Relaxed point defects in MgGaAlO4 (P4122)

Each is one defect in a periodic cell, named by the atoms that it adds and removes. Nearby atoms may have rearranged, and its site needn't be the most stable one. Unless it was free, the lattice is the bulk crystal's, which may come from another functional.

Mg in place of one Ga atom (Al16Ga15Mg17O64, charge -1), loosely relaxed in r2SCAN:
112
Lattice="5.7693 5.7693 -8.1072 5.7693 -5.7693 -8.1072 -5.7693 5.7693 -8.1072" pbc="T T T"
Mg 4.342 5.787 -22.296
Mg 5.788 4.343 -20.272
O 4.234 5.652 -20.249
O 7.298 2.943 -20.142
O 2.797 4.243 -18.369
O 5.876 1.527 -18.261
Al 7.2 2.881 -18.244
O 5.88 4.233 -18.223
O 2.8 1.528 -18.12
O 8.565 1.522 -18.118
O 2.8 7.296 -18.122
Ga 4.31 4.311 -17.239
O 1.53 2.804 -16.347
O 7.291 2.794 -16.341
O 1.527 8.569 -16.336
O 1.531 0.107 -16.205
O 4.249 0.104 -16.248
O 7.296 0.108 -16.199
O 10.003 0.11 -16.238
Mg -0.002 1.439 -16.192
Al 2.894 1.434 -16.198
Mg 5.769 1.433 -16.218
Al 8.651 1.431 -16.215
O 1.53 5.876 -16.198
O 4.239 5.882 -16.236
Al 2.885 7.199 -16.216
O 4.261 2.812 -16.118
Ga 1.462 4.293 -15.192
Ga 7.231 4.298 -15.205
O 3.035 1.534 -14.362
O 8.71 1.528 -14.317
O 2.969 7.293 -14.315
Mg 4.324 0.01 -14.189
O -0.18 1.541 -14.211
O 5.673 1.528 -14.176
Al -1.423 2.865 -14.196
Al 4.324 2.866 -14.197
O 5.657 4.236 -14.208
O -0.118 4.252 -14.211
Mg -1.437 5.766 -14.19
Mg 4.331 5.763 -14.188
O -0.11 7.297 -14.174
Al -1.429 8.653 -14.19
O -0.115 10.002 -14.212
O 8.741 -1.528 -14.065
O 2.972 4.249 -14.069
Mg 1.463 1.463 -13.178
Ga 7.228 1.462 -13.173
Ga 1.464 7.226 -13.174
O -1.539 2.976 -12.281
O 4.25 2.971 -12.282
O -1.526 8.741 -12.286
Al 2.866 -1.423 -12.156
Mg 5.767 -1.438 -12.163
Al 8.655 -1.43 -12.162
O 7.297 -0.114 -12.176
Mg 0.01 4.322 -12.162
Al 2.867 4.322 -12.155
Mg 5.763 4.331 -12.163
O 1.528 5.67 -12.174
O 1.542 -0.179 -12.141
O 4.253 -0.118 -12.141
O -1.532 5.657 -12.146
O 4.237 5.656 -12.144
O 7.296 -2.802 -12.041
O 1.534 3.034 -11.99
O 7.293 2.97 -12.036
Ga -1.454 1.464 -11.159
Ga 4.295 1.461 -11.159
Ga -1.463 7.231 -11.149
Ga 4.299 7.228 -11.148
O -2.974 4.241 -10.258
O 5.875 -4.239 -10.151
O 2.807 -1.547 -10.246
Mg 1.44 -0.001 -10.16
O 5.876 1.53 -10.153
Al 1.433 2.892 -10.154
O 2.811 4.26 -10.235
Al 7.2 -2.887 -10.132
O 5.882 -1.53 -10.117
Mg 7.203 0 -10.136
O 0.105 1.531 -10.147
Al 7.199 2.885 -10.135
O 0.104 4.248 -10.103
O 5.882 4.239 -10.114
Mg 1.433 5.769 -10.135
O 2.806 1.53 -10.004
Ga 4.305 -1.465 -9.124
Ga -1.467 4.302 -9.123
Ga 4.309 4.308 -9.117
O 1.528 2.797 -8.231
O 1.53 0.107 -8.094
O 4.241 0.112 -8.127
Mg 0.002 1.434 -8.114
Al 2.884 1.43 -8.113
Mg 5.77 1.433 -8.108
O 4.223 -2.962 -8
O -1.528 2.794 -7.986
O 4.244 2.796 -7.984
Ga -4.303 4.316 -7.086
Ga 1.465 4.305 -7.097
O 2.967 1.527 -6.204
O -0.109 1.527 -6.065
Al -1.434 2.883 -6.08
O -0.109 4.236 -6.101
O 2.967 -1.528 -5.959
O -2.792 4.229 -5.963
Ga 1.462 1.46 -5.066
O -1.527 2.967 -4.177
Al 2.884 -1.435 -4.056
O 1.527 -0.113 -4.07
Mg 1.435 0.003 -2.023

Ga in place of one O atom (Al16Ga17Mg16O63, charge +1), loosely relaxed in r2SCAN:
112
Lattice="5.7693 5.7693 -8.1072 5.7693 -5.7693 -8.1072 -5.7693 5.7693 -8.1072" pbc="T T T"
O 4.136 5.565 -20.399
Mg 5.755 4.372 -20.259
O 7.298 2.984 -20.154
Ga 3.777 7.188 -19.593
O 2.798 4.252 -18.384
O 5.883 1.532 -18.277
Al 7.208 2.879 -18.262
O 5.919 4.297 -18.22
O 2.8 1.527 -18.135
O 8.567 1.519 -18.139
O 2.604 7.279 -18.122
Ga 4.313 4.332 -17.259
O 1.523 2.795 -16.353
O 7.292 2.798 -16.363
O 4.238 0.109 -16.262
O 4.32 5.939 -16.288
Al 2.898 7.202 -16.252
O 1.543 8.587 -16.328
O 1.531 0.109 -16.21
O 7.285 0.112 -16.227
O 10.011 0.12 -16.242
Al 2.878 1.436 -16.236
Mg 5.756 1.447 -16.248
Al 8.647 1.43 -16.245
O 1.561 5.865 -16.192
Mg 0.045 7.2 -16.195
O 4.231 2.817 -16.122
Ga 1.469 4.295 -15.215
Ga 7.232 4.289 -15.215
O 2.955 1.532 -14.33
O 8.708 1.525 -14.341
O 2.99 7.301 -14.333
Mg 4.317 -0.002 -14.213
Mg 10.091 -0.023 -14.243
O -0.123 1.528 -14.177
O 5.619 1.533 -14.218
Al 4.32 2.895 -14.218
O -0.092 4.224 -14.218
O 5.652 4.245 -14.232
Mg -1.391 5.763 -14.172
Mg 4.328 5.771 -14.197
O -0.08 7.297 -14.16
Al -1.398 8.651 -14.17
O -0.097 10.018 -14.198
O 2.968 4.243 -14.074
Ga 1.454 1.458 -13.189
Ga 7.168 1.468 -13.242
Ga 1.486 7.228 -13.174
O -1.628 3.039 -12.428
O 4.24 2.977 -12.307
O -1.521 8.727 -12.282
Al 8.625 -1.481 -12.201
Al 2.891 -1.439 -12.17
Mg 5.758 -1.439 -12.175
O 4.235 -0.11 -12.167
O 7.28 -0.087 -12.202
Mg -0.004 4.283 -12.172
Mg 5.766 4.342 -12.182
Al 2.9 4.352 -12.18
O 1.527 5.634 -12.179
O 4.239 5.663 -12.166
O 1.528 -0.075 -12.116
O 7.282 2.951 -12.068
O -1.512 5.646 -12.133
O 7.29 -2.797 -12.044
O 1.539 2.924 -11.971
Ga 4.347 1.464 -11.19
Ga -1.46 7.227 -11.16
O 2.856 -1.565 -10.262
Ga -0.191 1.673 -10.322
O -2.97 4.221 -10.284
O 2.882 4.301 -10.252
O 5.884 -4.246 -10.165
Mg 1.431 5.774 -10.155
Al 7.206 -2.89 -10.141
O 5.881 -1.546 -10.136
Mg 7.142 -0.022 -10.125
O 5.844 1.538 -10.139
Al 7.154 2.887 -10.13
O 0.135 4.102 -10.105
O 5.889 4.247 -10.135
Mg 1.654 -0.055 -10.044
O 2.937 1.538 -9.956
Al 1.736 2.952 -10.002
Ga 4.344 -1.472 -9.11
Ga -1.487 4.302 -9.135
Ga 4.373 4.312 -9.084
O 1.653 2.825 -8.152
Mg 5.776 -4.336 -8.117
O 1.613 0.117 -8.054
O 4.302 0.094 -8.105
Al 2.987 1.422 -8.052
O 4.243 -2.983 -8.005
O -1.463 2.762 -8.031
O 4.31 2.801 -7.961
Mg 0.172 1.444 -7.872
Ga -4.307 4.313 -7.093
Ga 1.469 4.347 -7.074
O 3.017 1.512 -6.173
Al 4.32 -2.861 -6.14
Al -1.437 2.884 -6.072
O -0.12 4.24 -6.114
O 2.957 -1.485 -6.014
O -0.1 1.531 -5.978
O -2.799 4.245 -5.965
O 2.96 4.203 -5.984
Ga 1.508 1.457 -5.042
O -1.534 2.972 -4.185
Al 2.87 -1.407 -4.099
O 1.532 -0.118 -4.073
Ga -1.455 1.462 -3.051
Mg 1.447 -0.003 -2.035

Ga in place of one O atom (Al16Ga17Mg16O63, charge +3), loosely relaxed in r2SCAN:
112
Lattice="5.7693 5.7693 -8.1072 5.7693 -5.7693 -8.1072 -5.7693 5.7693 -8.1072" pbc="T T T"
Mg 4.383 5.753 -22.334
O 4.268 2.991 -20.368
Al 2.902 4.26 -20.258
Mg 5.815 4.297 -20.26
O 4.295 5.783 -20.203
O 7.33 2.982 -20.143
Ga 3.062 7.211 -19.87
O 2.804 4.282 -18.388
O 5.906 1.538 -18.285
O 2.799 1.539 -18.154
Al 7.238 2.867 -18.249
O 5.928 4.279 -18.218
O 8.59 1.52 -18.124
Mg 1.375 5.74 -18.128
O 2.7 7.294 -18.08
Al 1.38 8.679 -18.137
Ga 4.321 4.335 -17.245
O 1.528 2.809 -16.355
O 4.234 0.098 -16.296
Al 2.888 1.435 -16.263
Mg 5.741 1.438 -16.293
O 7.318 2.793 -16.324
O 4.28 5.911 -16.251
O 1.525 8.581 -16.29
O 1.533 0.11 -16.214
O 7.312 0.124 -16.179
O 10.028 0.122 -16.223
Mg 0.02 1.437 -16.233
Al 8.68 1.43 -16.245
Mg 0.009 7.206 -16.165
Al 2.897 7.203 -16.192
O 4.231 2.82 -16.141
O 1.536 5.883 -16.148
Ga 1.475 4.295 -15.193
O 2.977 1.534 -14.366
O 5.541 1.514 -14.293
O 8.752 1.512 -14.262
O 3 7.3 -14.306
Mg 4.293 -0.027 -14.247
O -0.086 1.526 -14.169
Al -1.382 2.893 -14.213
Al 4.305 2.91 -14.24
O -0.087 4.221 -14.172
O 5.69 4.207 -14.204
Mg -1.399 5.769 -14.163
Mg 4.362 5.772 -14.186
Al -1.402 8.654 -14.167
O -0.093 10.019 -14.172
O 2.983 4.243 -14.068
O -0.097 7.304 -14.134
O 2.968 -1.516 -14.05
O 8.762 -1.504 -14.029
Ga 7.067 1.473 -13.446
Ga 1.531 1.48 -13.247
Ga 1.496 7.229 -13.171
O 4.267 -2.79 -12.287
O 4.256 2.964 -12.305
Al 2.924 -1.455 -12.158
Mg 5.767 -1.419 -12.158
O 4.24 -0.094 -12.162
O 7.424 0.047 -12.183
O -1.483 2.844 -12.239
Mg 5.773 4.331 -12.169
Al -2.864 4.396 -12.152
Al 2.929 4.371 -12.178
O 1.557 5.648 -12.172
O 4.27 5.663 -12.16
O 1.492 -0.034 -12.113
O 7.388 2.836 -12.081
Mg 0.041 4.332 -12.147
O -1.493 5.631 -12.114
O 7.298 -2.766 -12.048
O 1.54 2.93 -11.999
Ga 4.317 1.471 -11.157
Ga -1.445 7.228 -11.144
Ga -0.302 1.326 -11.041
O 2.869 -1.57 -10.258
O -2.979 4.204 -10.283
O 2.875 4.291 -10.258
O 5.891 -4.235 -10.166
Al 7.2 -2.884 -10.142
O 5.887 -1.526 -10.132
O 5.857 1.539 -10.12
Al 1.634 2.999 -10.075
O 0.164 4.158 -10.106
O 5.893 4.239 -10.137
Mg 1.457 5.787 -10.142
Mg 1.64 -0.105 -10.028
O 2.806 1.54 -9.985
Ga 4.349 -1.474 -9.095
Ga -1.457 4.274 -9.144
Ga 4.359 4.324 -9.092
O 1.542 2.793 -8.23
O 1.554 0.127 -8.064
O 4.251 0.103 -8.101
Al 2.923 1.438 -8.057
O 4.257 -2.98 -7.972
Mg 0.038 1.441 -8.002
O -1.496 2.786 -7.991
O 4.255 2.815 -7.961
Ga 1.497 -1.466 -7.081
Ga -4.298 4.328 -7.079
Ga 1.482 4.315 -7.079
O 2.992 1.535 -6.171
Al -1.418 2.885 -6.065
O -0.089 4.266 -6.085
O -0.091 1.54 -6.033
O 3.009 -1.552 -5.921
Ga 1.474 1.464 -5.047
O 1.539 -0.132 -4.078
Ga -1.445 1.465 -3.055
Mg 1.441 0.007 -2.036

Ga in place of one O atom (Al16Ga17Mg16O63, charge +5), loosely relaxed in r2SCAN:
112
Lattice="5.7693 5.7693 -8.1072 5.7693 -5.7693 -8.1072 -5.7693 5.7693 -8.1072" pbc="T T T"
O 4.241 2.99 -20.361
Mg 5.79 4.244 -20.245
O 4.286 5.811 -20.198
O 7.34 2.99 -20.144
Ga 3.037 7.188 -19.717
O 2.801 4.3 -18.385
O 5.916 1.536 -18.305
O 2.8 1.544 -18.162
Al 7.235 2.869 -18.248
O 5.929 4.293 -18.229
O 8.593 1.52 -18.136
Mg 1.357 5.734 -18.071
Al 1.363 8.683 -18.087
O 2.659 7.299 -17.985
Ga 4.324 4.36 -17.257
O 4.271 0.098 -16.321
Al 2.934 1.44 -16.315
Mg 5.768 1.445 -16.301
Al 8.689 1.427 -16.268
O 1.545 2.805 -16.33
O 7.338 2.801 -16.337
O 1.557 0.122 -16.18
O 7.329 0.109 -16.2
O 10.049 0.125 -16.248
Mg 0.045 1.434 -16.237
O 4.27 2.841 -16.16
O 4.293 5.93 -16.249
O 1.503 8.584 -16.246
O 1.523 5.886 -16.097
Mg -0.009 7.205 -16.137
Al 2.888 7.207 -16.141
Ga 1.463 4.292 -15.175
O 3.123 1.531 -14.449
Mg 10.092 -0.069 -14.291
Mg 4.361 -0.046 -14.278
O 5.597 1.527 -14.289
O 8.794 1.516 -14.311
Al 4.37 2.937 -14.268
O 3.002 7.304 -14.268
O -0.109 4.196 -14.15
O 5.696 4.227 -14.188
Mg 4.371 5.78 -14.186
Al -1.424 8.645 -14.158
O -0.112 10.023 -14.155
O -0.018 1.494 -14.052
Mg -1.419 5.772 -14.15
O -0.117 7.299 -14.108
O 2.959 -1.488 -14.014
O 8.736 -1.514 -14.022
O 2.971 4.22 -14.036
Ga 7.132 1.481 -13.449
Ga 1.827 1.441 -13.307
Ga 1.482 7.225 -13.168
O 4.297 -2.793 -12.271
O 4.189 2.961 -12.297
O 4.171 -0.072 -12.161
O 7.438 0.06 -12.163
O -1.502 2.798 -12.238
Mg 5.79 4.318 -12.158
Al 3.014 4.476 -12.175
O 1.566 5.615 -12.174
O 4.322 5.695 -12.158
Al 2.978 -1.532 -12.14
Al 8.634 -1.529 -12.146
Mg 5.771 -1.39 -12.142
O 1.316 0.091 -12.076
Ga -0.207 1.402 -12.133
O 7.406 2.826 -12.062
Al -2.901 4.411 -12.136
Mg 0.02 4.364 -12.133
O -1.511 5.619 -12.103
O 7.279 -2.762 -12.028
O 1.282 2.691 -11.916
Ga 4.307 1.477 -11.126
Ga -1.447 7.225 -11.142
O 2.867 -1.564 -10.268
O -2.984 4.193 -10.269
O 2.878 4.287 -10.299
O 5.911 -4.231 -10.143
Al 7.202 -2.875 -10.128
O 5.881 -1.52 -10.123
O 5.834 1.54 -10.095
O 0.154 4.098 -10.109
O 5.891 4.238 -10.132
Mg -4.326 5.775 -10.125
Mg 1.449 5.789 -10.143
Mg 1.62 -0.126 -10.028
O 2.743 1.538 -9.983
Al 1.656 3.034 -10.036
Ga 4.349 -1.465 -9.094
Ga -1.464 4.261 -9.137
Ga 4.367 4.313 -9.09
O 1.518 2.787 -8.225
O 1.517 0.135 -8.078
O 4.226 0.099 -8.09
O 4.286 -2.987 -7.981
Al 2.901 1.428 -8.046
O -1.499 2.792 -7.963
O 4.226 2.813 -7.958
Mg 0.032 1.453 -7.915
Ga 1.48 -1.462 -7.096
Ga -4.307 4.33 -7.056
Ga 1.467 4.32 -7.076
Al 4.317 -2.829 -6.155
O 2.972 1.529 -6.165
O -0.081 4.261 -6.064
O -0.095 1.545 -5.993
Al -1.412 2.887 -6.044
O 2.981 -1.546 -5.915
Ga 1.472 1.469 -5.018
O 1.529 -0.129 -4.057
Ga -1.412 1.477 -3.026

Ga in place of one O atom (Al16Ga17Mg16O63, charge -1), loosely relaxed in r2SCAN:
112
Lattice="5.7693 5.7693 -8.1072 5.7693 -5.7693 -8.1072 -5.7693 5.7693 -8.1072" pbc="T T T"
Mg 4.358 5.797 -22.288
Mg 5.774 4.319 -20.29
O 7.296 2.971 -20.16
Al 2.925 4.341 -20.204
O 4.294 5.667 -20.209
Ga 4.272 7.239 -19.278
O 5.887 1.542 -18.279
Al 7.212 2.885 -18.259
O 2.826 4.182 -18.322
O 8.607 1.577 -18.167
O 5.889 4.237 -18.246
Mg 1.445 5.732 -18.156
O 2.797 1.489 -18.124
O 2.814 7.291 -18.091
Ga 4.328 4.287 -17.245
O 7.324 0.361 -16.367
O 1.528 2.783 -16.351
O 7.325 2.886 -16.373
O 1.536 8.564 -16.352
O 4.249 0.112 -16.253
O 10.035 0.113 -16.266
O 1.538 0.097 -16.232
Al 2.887 1.419 -16.236
Mg 5.768 1.511 -16.22
Al 8.694 1.509 -16.249
O 1.525 5.891 -16.165
O 4.21 5.851 -16.23
Mg 0.005 7.23 -16.21
Al 2.887 7.209 -16.209
O 4.21 2.813 -16.117
Ga 1.467 4.286 -15.221
Ga 7.241 4.291 -15.174
Ga 7.178 -0.611 -14.649
O 8.889 1.631 -14.381
O 2.93 1.542 -14.345
O 2.979 7.304 -14.313
Mg 4.294 0.04 -14.175
O -0.072 1.54 -14.206
O 5.516 1.639 -14.199
Al -1.385 2.906 -14.22
Al 4.295 2.925 -14.216
O -0.09 4.258 -14.205
O 5.645 4.29 -14.224
Mg -1.423 5.78 -14.179
Mg 4.339 5.792 -14.179
O -0.119 7.309 -14.182
Al -1.438 8.678 -14.161
O -0.084 10.001 -14.228
O 5.47 -1.5 -14.066
O 2.964 4.265 -14.072
O 8.922 -1.51 -13.902
Ga 7.228 1.274 -13.277
Ga 1.464 1.429 -13.21
Ga 1.462 7.242 -13.179
O -1.49 2.983 -12.289
O 4.219 2.996 -12.286
Al 2.893 -1.442 -12.184
O 1.53 -0.124 -12.199
Mg 0.007 4.341 -12.162
Al 2.895 4.347 -12.169
Mg 5.792 4.29 -12.195
O 1.538 5.658 -12.178
O -1.483 8.694 -12.24
Mg 5.779 -1.427 -12.127
O 4.227 -0.108 -12.133
O 7.316 2.908 -12.078
O 1.53 2.963 -12.097
O -1.52 5.643 -12.142
O 4.253 5.648 -12.144
O 7.314 -2.838 -12.031
O 7.346 -0.178 -11.938
Ga 4.361 1.468 -11.196
Ga -1.456 7.21 -11.132
O 2.805 -1.517 -10.291
Al 1.444 2.762 -10.29
O -2.951 4.214 -10.275
O 5.906 -4.272 -10.17
Mg 1.435 -0.043 -10.184
O 0.112 1.483 -10.197
Al 7.217 2.847 -10.178
O 2.783 4.192 -10.248
Al 7.216 -2.915 -10.148
O 5.897 -1.565 -10.105
O 2.824 1.466 -10.081
O 5.878 1.523 -10.126
O 0.16 4.177 -10.088
O 5.89 4.211 -10.145
Mg 1.452 5.788 -10.141
Ga 4.315 -1.483 -9.174
Ga -1.446 4.301 -9.118
Ga 4.323 4.321 -9.14
Mg -0.037 1.289 -8.184
Al 2.939 1.264 -8.207
Mg 5.784 -4.349 -8.132
O 1.545 0.06 -8.139
O 4.292 0.077 -8.14
O 4.308 -2.942 -8.04
O -1.484 2.776 -7.999
O 4.16 2.797 -8.011
Ga 1.573 3.335 -7.831
Ga -4.304 4.306 -7.118
O 2.943 1.534 -6.269
O -0.073 1.544 -6.129
Al -1.432 2.908 -6.074
O 3 -1.49 -5.97
O -2.845 4.237 -5.965
Ga 1.471 1.46 -5.071
O -1.543 2.947 -4.168
Al 2.888 -1.476 -4.079
O 1.539 -0.137 -4.096
Ga -1.439 1.462 -3.048
Mg 1.448 -0.032 -2.052

Ga in place of one O atom (Al16Ga17Mg16O63, charge -3), loosely relaxed in r2SCAN:
112
Lattice="5.7693 5.7693 -8.1072 5.7693 -5.7693 -8.1072 -5.7693 5.7693 -8.1072" pbc="T T T"
Mg 4.37 5.773 -22.29
O 4.321 2.925 -20.323
Mg 5.77 4.329 -20.266
Al 2.917 4.322 -20.223
O 4.292 5.671 -20.192
O 7.282 2.98 -20.128
Ga 4.285 7.243 -19.246
O 5.87 1.551 -18.275
O 2.817 4.186 -18.326
O 8.606 1.579 -18.17
Al 7.204 2.889 -18.238
O 5.888 4.25 -18.22
Mg 1.433 5.73 -18.174
O 2.795 1.487 -18.136
O 2.79 7.291 -18.104
Ga 4.313 4.279 -17.248
O 7.31 0.383 -16.373
O 1.515 2.771 -16.373
O 7.319 2.874 -16.356
O 1.516 8.57 -16.385
O 1.525 0.086 -16.267
O 4.22 0.11 -16.252
O 10.036 0.107 -16.266
Al 2.866 1.406 -16.252
Al 8.693 1.495 -16.254
Mg 5.747 1.504 -16.224
O 4.168 5.834 -16.234
O 1.509 5.871 -16.19
Al 2.86 7.215 -16.224
O 4.183 2.802 -16.117
Ga 1.461 4.27 -15.247
Ga 1.452 10.07 -15.247
Ga 7.238 4.263 -15.128
Ga 7.153 -0.685 -14.753
O 8.893 1.596 -14.386
O 2.893 1.531 -14.342
O 2.894 7.301 -14.334
Mg 4.25 0.031 -14.174
O -0.063 1.516 -14.201
O 5.485 1.612 -14.21
Al -1.389 2.871 -14.205
Al 4.271 2.901 -14.206
O -0.056 4.193 -14.19
O 5.598 4.257 -14.244
Mg -1.308 5.714 -14.169
Mg 4.225 5.739 -14.176
O -0.032 7.297 -14.196
O -0.055 9.997 -14.205
O 2.873 -1.531 -14.055
O 5.381 -1.505 -14.068
O 2.918 4.221 -14.06
Al -1.386 8.634 -14.148
O 8.987 -1.53 -13.9
Ga 7.214 1.207 -13.317
Ga 1.452 1.45 -13.157
Ga 1.465 7.243 -13.139
O 4.177 -2.809 -12.251
O -1.503 2.958 -12.292
O 4.21 2.98 -12.288
Al 2.873 -1.434 -12.161
Mg 5.772 -1.435 -12.154
O 1.518 -0.111 -12.159
Mg 5.797 4.337 -12.23
O 1.522 5.645 -12.171
O 4.205 -0.1 -12.119
O 7.298 2.907 -12.111
Mg 0.006 4.295 -12.14
Al 2.872 4.316 -12.136
O -1.488 5.607 -12.139
O 4.207 5.621 -12.145
O 7.318 -2.81 -12.032
O 7.344 -0.173 -11.95
O 1.522 2.94 -12.004
Ga 4.318 1.473 -11.158
Ga -1.468 7.182 -11.16
O 2.789 -1.509 -10.27
O -2.971 4.222 -10.295
O 2.797 4.234 -10.274
O 5.886 -4.268 -10.179
Al 7.209 -2.924 -10.187
Al 7.198 2.863 -10.216
O 5.868 4.221 -10.167
O 5.888 -1.571 -10.124
Mg 1.435 -0.005 -10.14
O 0.093 1.503 -10.121
O 5.875 1.522 -10.144
Al 1.429 2.856 -10.082
O 0.092 4.234 -10.149
Mg 1.431 5.777 -10.131
O 2.825 1.48 -10.004
Ga 4.312 -1.501 -9.181
Ga -1.454 4.295 -9.124
Ga 4.291 4.301 -9.13
O 4.323 0.043 -8.151
Mg 5.78 -4.365 -8.146
O 1.553 -0.004 -8.101
Mg -0.044 1.25 -8.082
Al 2.941 1.233 -8.088
Mg 5.772 1.458 -8.118
O 4.311 -2.961 -8.039
O -1.542 2.778 -8.006
O 4.22 2.793 -8.001
Ga 1.527 3.107 -7.587
O 3.247 1.392 -6.195
Al -1.5 2.882 -6.063
O 3.036 -1.534 -5.984
O -0.353 1.45 -6.04
Ga 1.463 1.736 -5.437
O 1.543 -0.095 -4.186
Al 2.859 -1.433 -4.11
Ga -1.443 1.443 -3.08
Mg 1.434 -0.011 -2.14

Ga in place of one O atom (Al16Ga17Mg16O63, charge +2, atomic moments summing to 0.7 μB), loosely relaxed in r2SCAN:
112
Lattice="5.7693 5.7693 -8.1072 5.7693 -5.7693 -8.1072 -5.7693 5.7693 -8.1072" pbc="T T T"
O 4.212 5.574 -20.353
Al 2.909 4.259 -20.29
Mg 5.788 4.342 -20.267
O 7.314 2.978 -20.15
Ga 3.382 7.119 -19.779
O 2.8 4.26 -18.384
O 5.895 1.524 -18.277
Al 7.22 2.88 -18.256
O 5.913 4.271 -18.222
O 2.804 1.531 -18.14
O 8.58 1.525 -18.133
O 2.645 7.279 -18.07
Ga 4.316 4.335 -17.253
O 1.524 2.802 -16.354
O 4.237 0.118 -16.261
Mg 5.751 1.45 -16.266
O 7.304 2.789 -16.344
O 4.302 5.923 -16.258
O 1.539 8.583 -16.306
O 1.537 0.108 -16.211
O 7.294 0.11 -16.215
O 10.02 0.119 -16.237
Mg 0.014 1.434 -16.23
Al 2.876 1.445 -16.238
Al 8.664 1.427 -16.246
O 1.55 5.871 -16.163
Mg 0.028 7.198 -16.183
Al 2.893 7.195 -16.201
O 4.228 2.822 -16.123
Ga 1.476 4.291 -15.203
O 2.954 1.538 -14.333
O 8.731 1.514 -14.301
O 3.001 7.301 -14.312
Mg 4.303 -0.007 -14.217
Mg 10.128 -0.036 -14.24
O -0.109 1.526 -14.179
O 5.584 1.527 -14.248
Al 4.307 2.902 -14.224
O -0.09 4.225 -14.209
O 5.677 4.224 -14.214
Mg -1.4 5.763 -14.179
Mg 4.35 5.769 -14.184
O -0.087 7.29 -14.157
Al -1.4 8.641 -14.18
O -0.093 10 -14.202
O 2.983 -1.526 -14.068
O 2.978 4.247 -14.065
Ga 7.114 1.49 -13.334
Ga 1.467 1.451 -13.191
Ga 1.488 7.233 -13.173
O -1.555 2.985 -12.356
O 4.257 -2.786 -12.282
O 4.256 2.974 -12.301
O -1.506 8.716 -12.285
Al 2.907 -1.438 -12.162
Mg 5.781 -1.421 -12.167
O 4.262 -0.103 -12.166
O 7.405 0.021 -12.165
Mg 0.032 4.326 -12.193
Mg 5.782 4.336 -12.174
Al -2.867 4.37 -12.181
Al 2.924 4.367 -12.177
O 1.547 5.643 -12.173
O 4.262 5.664 -12.159
O 1.543 -0.087 -12.136
O 7.367 2.881 -12.051
O -1.497 5.639 -12.13
O 7.301 -2.777 -12.048
O 1.543 2.935 -11.981
Ga 4.336 1.463 -11.175
Ga -1.451 7.223 -11.152
Ga -0.389 1.823 -10.468
O 2.842 -1.549 -10.26
O -2.969 4.215 -10.274
O 2.878 4.301 -10.253
O 5.893 -4.242 -10.167
Mg 1.449 5.786 -10.151
Al 7.206 -2.887 -10.142
O 5.883 -1.537 -10.137
Mg 1.57 -0.052 -10.091
Mg 7.142 -0.032 -10.06
O 5.852 1.536 -10.128
Al 7.157 2.894 -10.08
Al 1.711 2.964 -10.053
O 0.108 4.083 -10.124
O 5.898 4.24 -10.138
O 2.864 1.527 -9.985
Ga 4.332 -1.474 -9.118
Ga -1.498 4.316 -9.109
Ga 4.375 4.316 -9.088
O 1.595 2.801 -8.208
O 1.573 0.119 -8.087
O 4.277 0.093 -8.111
Al 2.955 1.412 -8.072
O 4.248 -2.983 -7.997
O -1.471 2.772 -8.018
O 4.279 2.797 -7.975
Mg 0.111 1.431 -7.918
Ga 1.48 -1.472 -7.108
Ga -4.297 4.319 -7.082
Ga 1.478 4.322 -7.085
O 2.998 1.51 -6.187
Al 4.358 -2.87 -6.132
Al -1.422 2.888 -6.055
O -0.097 4.256 -6.098
O 2.978 -1.52 -5.979
O -0.091 1.538 -5.996
O 2.97 4.214 -5.971
Ga 1.501 1.459 -5.039
O 1.547 -0.13 -4.073
Ga -1.447 1.468 -3.052
Mg 1.448 0.003 -2.035
